Relaxed surfaces of LaPt4Ag (F-43m)

Miller indices refer to the conventional cell with roughly a = 7.6 Å. A slab's termination, or an adsorbate's site, needn't be the most stable one. Unless it was free, the lattice is the bulk crystal's, which may come from another functional.

A (111) slab (8 Ag, 8 La and 32 Pt atoms), relaxed in r2SCAN with the first 26 atoms held:
48
Lattice="5.4005 0 0 0 9.3539 0 0 0 33.2779" pbc="T T F"
Ag 0 0 12.229
Ag 2.7 4.677 12.229
Pt 2.7 1.559 12.77
Pt 0 6.236 12.77
La 0 3.118 13.332
La 2.7 7.795 13.332
Pt 1.342 0.775 14.989
Pt 4.059 0.775 14.989
Pt 2.7 3.128 14.989
Pt 1.359 5.452 14.989
Pt 4.042 5.452 14.989
Pt 0 7.805 14.989
Ag 0 3.118 16.639
Ag 2.7 7.795 16.639
Pt 0 0 17.18
Pt 2.7 4.677 17.18
La 2.7 1.559 17.741
La 0 6.236 17.741
Pt 0 1.569 19.398
Pt 1.342 3.893 19.398
Pt 4.059 3.893 19.398
Pt 2.7 6.246 19.398
Pt 1.359 8.57 19.398
Pt 4.042 8.57 19.398
Ag 2.7 1.559 21.048
Ag 0 6.236 21.048
Ag 2.7 1.586 7.997
Pt 0 2.853 8.352
Pt 2.7 8.039 8.362
La 0 9.264 8.909
La 2.7 4.731 8.968
Pt 0 4.67 10.545
Pt 1.36 2.346 10.604
Pt 4.041 2.346 10.604
Pt 1.353 6.995 10.575
Pt 4.047 6.995 10.575
Pt 2.7 9.348 10.659
Pt 0 3.11 21.561
Pt 2.7 7.808 21.58
La 0 9.347 22.063
La 2.7 4.682 22.249
Pt 1.356 2.281 23.71
Pt 4.044 2.281 23.71
Pt 0 4.701 23.682
Pt 1.325 7.043 23.74
Pt 4.076 7.043 23.74
Pt 2.7 0 23.799
Ag 0 0.008 25.051

A (111) slab (4 Ag, 4 La and 16 Pt atoms), relaxed in r2SCAN with the first 12 atoms held:
24
Lattice="5.4005 0 0 -2.7002 4.677 0 0 0 31.6278" pbc="T T F"
Ag 0 0 12.229
Pt 2.7 1.559 12.77
La 0 3.118 13.332
Pt 1.342 0.775 14.989
Pt 4.059 0.775 14.989
Pt 2.7 3.128 14.989
Ag 0 3.118 16.639
Pt 0 0 17.18
La 2.7 1.559 17.741
Pt 0 1.569 19.398
Pt -1.342 3.893 19.398
Pt 1.342 3.893 19.398
Ag 2.7 1.559 8.043
Pt 0 3.118 8.359
La 0 0 8.904
Pt 2.7 0.003 10.594
Pt 1.352 2.337 10.594
Pt 4.048 2.337 10.594
Ag 2.7 1.559 21.063
Pt 0 3.118 21.538
La 0 0 22.248
Pt 2.7 0.015 23.686
Pt 1.363 2.331 23.686
Pt 4.038 2.331 23.686

A (100) slab (8 Ag, 8 La and 32 Pt atoms), relaxed in r2SCAN:
48
Lattice="7.6374 0 0 0 7.6374 0 0 0 30.9149" pbc="T T F"
Ag 5.728 1.909 8.136
Pt 2.972 1.134 8.863
Pt 0.847 2.685 8.863
Pt 6.503 4.665 8.863
Pt 4.953 6.791 8.863
La 3.724 3.914 9.693
La 0.095 7.542 9.693
Pt 0.916 4.735 10.667
Pt 2.902 6.721 10.667
Pt 4.781 0.962 10.779
Pt 6.675 2.856 10.779
Ag 1.909 1.909 11.621
Ag 5.728 5.728 11.621
Pt 6.705 0.932 12.62
Pt 4.751 2.887 12.62
Pt 2.862 4.775 12.558
Pt 0.957 6.681 12.558
La 3.829 0.01 13.586
La 7.627 3.809 13.586
Pt 0.989 0.916 14.488
Pt 2.83 2.903 14.488
Pt 4.735 4.807 14.488
Pt 6.721 6.649 14.488
Ag 1.909 5.728 15.441
Ag 5.728 1.909 15.474
Pt 2.903 0.989 16.427
Pt 0.916 2.83 16.427
Pt 6.649 4.735 16.427
Pt 4.807 6.721 16.427
La 3.809 3.829 17.329
La 0.01 7.627 17.329
Pt 0.932 4.751 18.294
Pt 2.887 6.705 18.294
Pt 4.775 0.957 18.357
Pt 6.681 2.862 18.357
Ag 1.909 1.909 19.294
Ag 5.728 5.728 19.294
Pt 2.856 4.781 20.136
Pt 0.962 6.675 20.136
Pt 6.721 0.916 20.248
Pt 4.735 2.902 20.248
La 3.914 0.095 21.222
La 7.542 3.724 21.222
Pt 1.134 0.847 22.052
Pt 2.685 2.972 22.052
Pt 4.665 4.953 22.052
Pt 6.791 6.503 22.052
Ag 1.909 5.728 22.778

A (110) slab (5 Ag, 5 La and 20 Pt atoms), relaxed in r2SCAN with the first 12 atoms held:
30
Lattice="5.4005 0 0 0 7.6374 0 0 0 27.7995" pbc="T T F"
Pt 0 2.87 11.879
Pt 2.7 6.689 11.862
La 0 0 13.22
Ag 2.7 1.909 13.22
Pt 1.342 4.767 13.22
Pt 4.059 4.767 13.22
Pt 0 2.87 14.562
Pt 2.7 6.689 14.579
Pt 1.359 0.949 15.921
Pt 4.042 0.949 15.921
La 2.7 3.819 15.921
Ag 0 5.728 15.921
La 0 7.581 7.913
Ag 2.7 2.091 8.075
Pt 1.358 4.767 8.065
Pt 4.043 4.767 8.065
Pt 2.7 6.82 9.023
Pt 0 2.757 9.07
Pt 1.351 0.931 10.526
Pt 4.049 0.931 10.526
La 2.7 3.842 10.602
Ag 0 5.699 10.573
Pt 0 2.938 17.197
Pt 2.7 6.661 17.17
Pt 1.357 4.818 18.584
Pt 4.043 4.818 18.584
La 0 0.124 18.691
Ag 2.7 2.302 19.565
Pt 2.7 7.082 19.714
Pt 0 2.813 19.796

A (311) slab (5 Ag, 5 La and 20 Pt atoms), relaxed in r2SCAN with the first 11 atoms held:
30
Lattice="5.4005 0 0 -2.7002 8.9557 0 0 0 26.2921" pbc="T T F"
Pt 1.359 2.847 11.281
Pt 4.042 2.847 11.281
Pt 0 7.322 11.267
Ag 2.7 5.699 11.564
Pt 2.7 0.824 12.426
La 0 4.885 13.291
Pt 2.7 3.252 13.57
Pt -1.359 7.732 13.584
Pt 1.359 7.732 13.584
Ag 0 1.628 13.867
Pt 2.7 5.709 14.728
Pt 2.701 8.928 8.058
Ag 2.701 0.422 8.49
La 2.7 3.986 8.763
Pt -0.001 2.341 8.997
Pt -1.367 6.865 9.022
Pt 1.37 6.865 9.023
Pt 0.001 4.849 10.07
La 0 0.015 10.966
La 2.7 0.787 15.535
Pt 2.7 8.165 15.809
Pt 1.341 3.634 15.858
Pt 4.059 3.633 15.858
Ag -0.002 6.479 16.323
Pt -0.001 1.652 17.097
La 2.699 5.742 17.876
Pt -1.301 8.493 18.036
Pt 1.299 8.493 18.036
Pt -0.002 4.184 18.102
Ag 2.7 2.308 18.252

A (331) slab (6 Ag, 6 La and 24 Pt atoms), relaxed in r2SCAN with the first 14 atoms held:
36
Lattice="5.4005 0 0 2.7002 11.7701 0 0 0 25.927" pbc="T T F"
Ag 5.4 6.195 11.098
Pt 5.4 11.158 11.324
La 2.7 4.336 11.536
Pt 1.359 1.543 12.195
Pt 4.042 1.543 12.195
Pt 2.7 7.438 12.184
Ag 2.7 10.531 12.851
Pt 5.4 3.725 13.076
La 5.4 8.673 13.289
Pt 2.7 0.004 13.936
Pt 4.059 5.879 13.947
Pt 6.742 5.879 13.947
Ag 2.7 3.097 14.603
Pt 2.7 8.061 14.829
Pt 5.4 2.434 8.006
Ag 2.7 1.988 8.263
La 5.399 7.413 8.277
Pt 5.4 10.938 8.743
Pt 1.362 4.652 8.766
Pt 4.038 4.653 8.766
Pt 2.698 6.798 9.55
La 5.4 0.062 9.677
Pt 4.055 8.994 10.393
Pt 6.746 8.995 10.393
Pt 5.4 3.131 10.512
La 5.401 1.261 14.934
Pt 5.401 4.377 15.705
Pt 4.042 10.225 15.711
Pt 6.76 10.226 15.711
Pt 2.7 0.616 16.528
La 2.702 5.643 16.742
Ag 5.401 8.153 17.079
Pt 1.346 2.744 17.247
Pt 4.054 2.744 17.246
Pt 2.701 8.488 17.383
Ag 5.4 0.125 17.74

A (211) slab (7 Ag, 7 La and 28 Pt atoms), relaxed in r2SCAN with the first 18 atoms held:
42
Lattice="5.4005 0 0 0 13.2284 0 0 0 25.788" pbc="T T F"
Pt 2.7 0.562 10.948
Ag 2.7 5.512 10.948
Pt 0 7.162 10.938
La 2.7 8.819 10.948
Pt 1.342 11.571 11.732
Pt 4.059 11.571 11.732
Ag 0 1.102 12.507
Pt 2.7 2.752 12.497
La 0 4.409 12.507
Pt 0 9.38 12.507
Pt 1.359 7.162 13.291
Pt 4.042 7.162 13.291
La 2.7 0 14.066
Pt 2.7 4.971 14.066
Ag 2.7 9.921 14.066
Pt 0 11.571 14.056
Pt 1.342 2.752 14.85
Pt 4.059 2.752 14.85
Pt 0 2.437 7.93
La 2.7 4.453 7.929
Ag 2.7 1.246 8.024
Pt 2.7 9.337 8.081
Ag 0 9.675 8.548
Pt 1.364 7.129 8.643
Pt 4.036 7.129 8.643
Pt 0 4.939 9.321
Pt 2.7 11.528 9.393
La 0 13.087 9.359
Pt 1.357 2.79 10.219
Pt 4.043 2.79 10.219
Pt 2.7 7.137 15.536
Pt 0 0.547 15.715
La 0 8.838 15.702
Ag 0 5.401 15.771
Pt 1.381 11.546 16.326
Pt 4.019 11.546 16.326
Ag 2.7 1.017 16.998
Pt 2.7 9.33 17.041
Pt 0 2.822 17.158
La 2.7 4.42 17.212
Pt 1.317 7.043 17.776
Pt 4.084 7.043 17.776

A (210) slab (6 Ag, 6 La and 24 Pt atoms), relaxed in r2SCAN with the first 14 atoms held:
36
Lattice="7.6374 0 0 -3.8187 8.5389 0 0 0 25.8974" pbc="T T F"
Pt -0.949 2.143 11.236
Pt 4.767 6.407 11.246
Ag 1.909 0.854 11.665
Pt 0.949 3.84 12.084
Pt 2.87 8.104 12.095
La 0 6.831 12.519
Pt 2.87 5.558 12.943
Pt 4.767 1.284 12.954
Ag -1.909 4.269 13.373
Pt 2.87 2.981 13.803
Pt -2.87 7.255 13.792
La 0 1.708 14.227
Pt 2.87 0.435 14.651
Pt 0.949 4.699 14.662
Pt 2.962 3.781 8.094
Ag 5.616 2.731 8.538
Pt 4.628 5.617 8.786
Pt 2.842 1.293 8.916
La 3.787 8.457 9.134
Ag 1.511 5.88 9.277
Pt 0.902 2.96 9.525
Pt -0.973 7.288 9.589
Pt 4.818 0.343 10.341
Pt -0.939 4.706 10.343
La 3.766 3.481 10.893
Ag 1.951 7.629 15.226
Pt 4.78 2.155 15.389
Pt -1.005 6.377 15.527
La 3.816 5.105 16.043
Pt -2.949 8.235 16.329
Pt -0.956 3.804 16.378
Pt 6.579 1.208 17.102
Pt 1.039 5.566 17.106
Ag 1.525 2.735 17.376
La 3.67 0.021 17.492
Pt 4.337 2.741 17.869
